Relaxed crystal structures

Gd2W4O15 (P21/c), relaxed in r2SCAN+rVV10:
{"group": "P2_1/c", "cell": {"a": 6.727, "b": 9.736, "c": 10.635, "beta": 105.96}, "sites": [["Gd", "4e", 0.2852, 0.0227, 0.7214], ["W", "4e", 0.1151, 0.0996, 0.1537], ["W", "4e", 0.4184, 0.7468, 0.9882], ["O", "2a", 0, 0, 0], ["O", "4e", 0.0649, 0.0333, 0.2964], ["O", "4e", 0.1063, 0.2201, 0.643], ["O", "4e", 0.2438, 0.6318, 0.3856], ["O", "4e", 0.2822, 0.6584, 0.0835], ["O", "4e", 0.3796, 0.0636, 0.1764], ["O", "4e", 0.3724, 0.1671, 0.9024], ["O", "4e", 0.4873, 0.128, 0.6067]]}

WMoO6 (P21/m), relaxed in r2SCAN+rVV10:
{"group": "P2_1/m", "cell": {"a": 7.671, "b": 3.701, "c": 7.124, "beta": 103.58}, "sites": [["Mo", "2e", 0.0762, 0.25, 0.2104], ["W", "2e", 0.5756, 0.25, 0.2118], ["O", "2e", 0.2979, 0.25, 0.1755], ["O", "2e", 0.7967, 0.25, 0.1734], ["O", "2e", 0.1114, 0.25, 0.45], ["O", "2e", 0.6167, 0.25, 0.4552], ["O", "2e", 0.971, 0.25, 0.8654], ["O", "2e", 0.4717, 0.25, 0.8649]]}

CrWO6 (C2/m), relaxed in r2SCAN+rVV10:
{"group": "C2/m", "cell": {"a": 7.523, "b": 7.348, "c": 7.688, "beta": 101.92}, "sites": [["W", "4e", 0.25, 0.25, 0], ["Cr", "4i", 0.2494, 0, 0.3628], ["O", "4i", 0.2729, 0, 0.9461], ["O", "4g", 0, 0.2141, 0], ["O", "8j", 0.3093, 0.1857, 0.2465], ["O", "4i", 0.3383, 0, 0.5665], ["O", "4i", 1.0384, 0, 0.338]]}

V2W3O14 (R-3m), relaxed in r2SCAN+rVV10:
{"group": "R-3m", "cell": {"a": 7.265, "c": 16.977}, "sites": [["W", "9e", 0.5, 0, 0], ["V", "6c", 0, 0, 0.1817], ["O", "6c", 0, 0, 0.0889], ["O", "18h", 0.538, 0.462, 0.1095], ["O", "18h", 0.7871, 0.2129, 0.9822]]}

CrWO6 (P21/c), relaxed in r2SCAN+rVV10:
{"group": "P2_1/c", "cell": {"a": 7.571, "b": 7.359, "c": 7.793, "beta": 102.96}, "sites": [["Cr", "4e", 0.1351, 0.0112, 0.2469], ["W", "4e", 0.4873, 0.7337, 0.2152], ["O", "4e", 0.0719, 0.5166, 0.3446], ["O", "4e", 0.1586, 0.0059, 0.451], ["O", "4e", 0.2554, 0.1947, 0.1938], ["O", "4e", 0.2482, 0.6785, 0.6877], ["O", "4e", 0.4435, 0.4995, 0.2593], ["O", "4e", 0.507, 0.2231, 0.5082]]}

CrWO6 (P21/c), relaxed in HSE06:
{"group": "P2_1/c", "cell": {"a": 9.944, "b": 7.335, "c": 7.879, "beta": 87.42}, "sites": [["Cr", "4e", 0.2124, 0.0159, 0.3012], ["W", "4e", 0.4907, 0.7384, 0.2155], ["O", "4e", -0.0904, 0.5225, 0.3127], ["O", "4e", 0.1637, 0.0124, 0.4901], ["O", "4e", 0.3213, 0.1949, 0.2597], ["O", "4e", 0.315, 0.6733, 0.7542], ["O", "4e", 0.4553, 0.5018, 0.2601], ["O", "4e", 0.5063, 0.2373, 0.5049]]}

WMoO6 (P21/m), relaxed in r2SCAN+rVV10:
{"group": "P2_1/m", "cell": {"a": 3.833, "b": 3.702, "c": 13.859, "beta": 89.8}, "sites": [["Mo", "2e", 0.0652, 0.25, 0.1048], ["O", "2e", 0.5181, 0.25, 0.0865], ["O", "2e", 0.0292, 0.25, 0.2248], ["O", "2e", 0.0029, 0.25, 0.9329], ["W", "2e", 0.5518, 0.75, 0.3939], ["O", "2e", 0.0179, 0.75, 0.4122], ["O", "2e", 0.5291, 0.75, 0.2726], ["O", "2e", 0.5003, 0.75, 0.5676]]}

WMoO6 (P21/m), relaxed in r2SCAN+rVV10:
{"group": "P2_1/m", "cell": {"a": 3.746, "b": 3.713, "c": 15.592, "beta": 96.5}, "sites": [["W", "2e", 0.1885, 0.25, 0.3691], ["Mo", "2e", 0.0726, 0.25, 0.095], ["O", "2e", 0.1097, 0.25, 0.2031], ["O", "2e", 0.2394, 0.25, 0.4774], ["O", "2e", 0.5442, 0.25, 0.0769], ["O", "2e", 0.6754, 0.25, 0.3437], ["O", "2e", 0.8268, 0.25, 0.6588], ["O", "2e", 0.971, 0.25, 0.939]]}

CrW2Mo2O15 (P-1), relaxed in r2SCAN+rVV10:
{"group": "P-1", "cell": {"a": 5.346, "b": 5.388, "c": 18.423, "alpha": 84.28, "beta": 84.28, "gamma": 88.59}, "sites": [["W", "2i", 0.7323, 0.2831, 0.1007], ["W", "2i", 0.2205, 0.7844, 0.1002], ["Mo", "2i", 0.6612, 0.2494, 0.3045], ["Mo", "2i", 0.1885, 0.7493, 0.2961], ["Cr", "2i", 0.7907, 0.8073, 0.4442], ["O", "2i", 0.7956, 0.2075, 0.0009], ["O", "2i", 0.9315, 0.9508, 0.1192], ["O", "2i", 0.5167, 0.5332, 0.082], ["O", "2i", 0.4335, 0.0302, 0.0991], ["O", "2i", 0.0094, 0.4548, 0.1013], ["O", "2i", 0.6449, 0.2478, 0.202], ["O", "2i", 0.2433, 0.657, 0.2002], ["O", "2i", 0.9861, 0.9992, 0.278], ["O", "2i", 0.3704, 0.3956, 0.3226], ["O", "2i", 0.4704, 0.8973, 0.3006], ["O", "2i", 0.8693, 0.4925, 0.2983], ["O", "2i", 0.7141, 0.0961, 0.3984], ["O", "2i", 0.0718, 0.7172, 0.3994], ["O", "2i", 0.8079, 0.8246, 0.5281], ["O", "2i", 0.584, 0.6163, 0.4346]]}

WMoO6 (P21/c), relaxed in r2SCAN+rVV10:
{"group": "P2_1/c", "cell": {"a": 5.318, "b": 5.318, "c": 14.156, "beta": 101.85}, "sites": [["Mo", "4e", 0.9133, 0.1039, 0.1059], ["W", "4e", 0.4118, 0.604, 0.1043], ["O", "4e", 0.6656, 0.8697, 0.0835], ["O", "4e", 0.162, 0.3676, 0.0844], ["O", "4e", 0.9818, 0.1152, 0.2258], ["O", "4e", 0.4927, 0.6107, 0.226], ["O", "4e", 0.6621, 0.3767, 0.0678], ["O", "4e", 0.1659, 0.8755, 0.0711]]}

WMoO6 (P21/m), relaxed in r2SCAN+rVV10:
{"group": "P2_1/m", "cell": {"a": 3.834, "b": 3.702, "c": 14.245, "beta": 103.61}, "sites": [["W", "2e", 0.1463, 0.25, 0.3557], ["Mo", "2e", 0.8439, 0.75, 0.1446], ["O", "2e", 0.5959, 0.25, 0.3371], ["O", "2e", 0.229, 0.25, 0.4772], ["O", "2e", 0.9452, 0.25, 0.1828], ["O", "2e", 0.4071, 0.75, 0.1626], ["O", "2e", 0.7732, 0.75, 0.0245], ["O", "2e", 0.0601, 0.75, 0.3177]]}

W3Mo2O15 (P21/m), relaxed in r2SCAN+rVV10:
{"group": "P2_1/m", "cell": {"a": 3.821, "b": 3.707, "c": 34.673, "beta": 91.28}, "sites": [["W", "2e", 0.0563, 0.25, 0.0425], ["O", "2e", 0.5232, 0.25, 0.035], ["O", "2e", 0.0444, 0.25, 0.091], ["O", "2e", 0.9959, 0.25, 0.9729], ["Mo", "2e", 0.6745, 0.25, 0.2419], ["O", "2e", 0.1273, 0.25, 0.2344], ["O", "2e", 0.6519, 0.25, 0.2899], ["O", "2e", 0.5982, 0.25, 0.173], ["Mo", "2e", 0.5283, 0.75, 0.158], ["O", "2e", 0.0755, 0.75, 0.1655], ["O", "2e", 0.5509, 0.75, 0.11], ["O", "2e", 0.6045, 0.75, 0.2269], ["W", "2e", 0.2593, 0.25, 0.4423], ["O", "2e", 0.7259, 0.25, 0.4348], ["O", "2e", 0.2472, 0.25, 0.4908], ["O", "2e", 0.1987, 0.25, 0.3727], ["W", "2e", 0.1464, 0.75, 0.3574], ["O", "2e", 0.6796, 0.75, 0.3649], ["O", "2e", 0.1584, 0.75, 0.3089], ["O", "2e", 0.2068, 0.75, 0.427]]}

W3Mo2O15 (Pnma), relaxed in r2SCAN+rVV10:
{"group": "Pnma", "cell": {"a": 38.09, "b": 5.326, "c": 5.128}, "sites": [["W", "4c", 0.0422, 0.25, 0.2398], ["W", "4c", 0.2421, 0.25, 0.2409], ["W", "4c", 0.4421, 0.25, 0.2396], ["Mo", "4c", 0.1413, 0.25, 0.2771], ["Mo", "4c", 0.3413, 0.25, 0.2772], ["O", "4c", 0.0989, 0.25, 0.1526], ["O", "4c", 0.1986, 0.25, 0.3479], ["O", "4c", 0.2989, 0.25, 0.1528], ["O", "4c", 0.3986, 0.25, 0.3469], ["O", "4c", 0.4985, 0.25, 0.1549], ["O", "8d", 0.0408, 0.5049, 0.0032], ["O", "8d", 0.0595, 0.0054, 0.5027], ["O", "8d", 0.14, 0.5052, 0.4977], ["O", "8d", 0.16, 0.0052, 0.9978], ["O", "8d", 0.2406, 0.5051, 0.0031]]}

W3Mo2O15 (Cc), relaxed in r2SCAN+rVV10:
{"group": "Cc", "cell": {"a": 37.319, "b": 5.167, "c": 5.354, "beta": 95.4}, "sites": [["W", "4a", 0.004, 0.2476, 0.044], ["Mo", "4a", 0.1038, 0.247, 0.1746], ["W", "4a", 0.2036, 0.2479, 0.2477], ["W", "4a", 0.3043, 0.2521, 0.3428], ["Mo", "4a", 0.4042, 0.253, 0.4725], ["O", "4a", 0.0504, 0.1631, 0.0585], ["O", "4a", 0.1495, 0.3404, 0.1675], ["O", "4a", 0.25, 0.1644, 0.2603], ["O", "4a", 0.3507, 0.3358, 0.3565], ["O", "4a", 0.4498, 0.1595, 0.4652], ["O", "4a", 0.0083, 0.5392, 0.2299], ["O", "4a", 0.0906, 0.4459, 0.4135], ["O", "4a", 0.2079, 0.5397, 0.4326], ["O", "4a", 0.2915, 0.4649, 0.5866], ["O", "4a", 0.4093, 0.5522, 0.6248], ["O", "4a", 0.991, 0.033, 0.2865], ["O", "4a", 0.1089, 0.9478, 0.3271], ["O", "4a", 0.1907, 0.0335, 0.49], ["O", "4a", 0.3084, 0.9593, 0.5265], ["O", "4a", 0.3909, 0.0543, 0.7115]]}
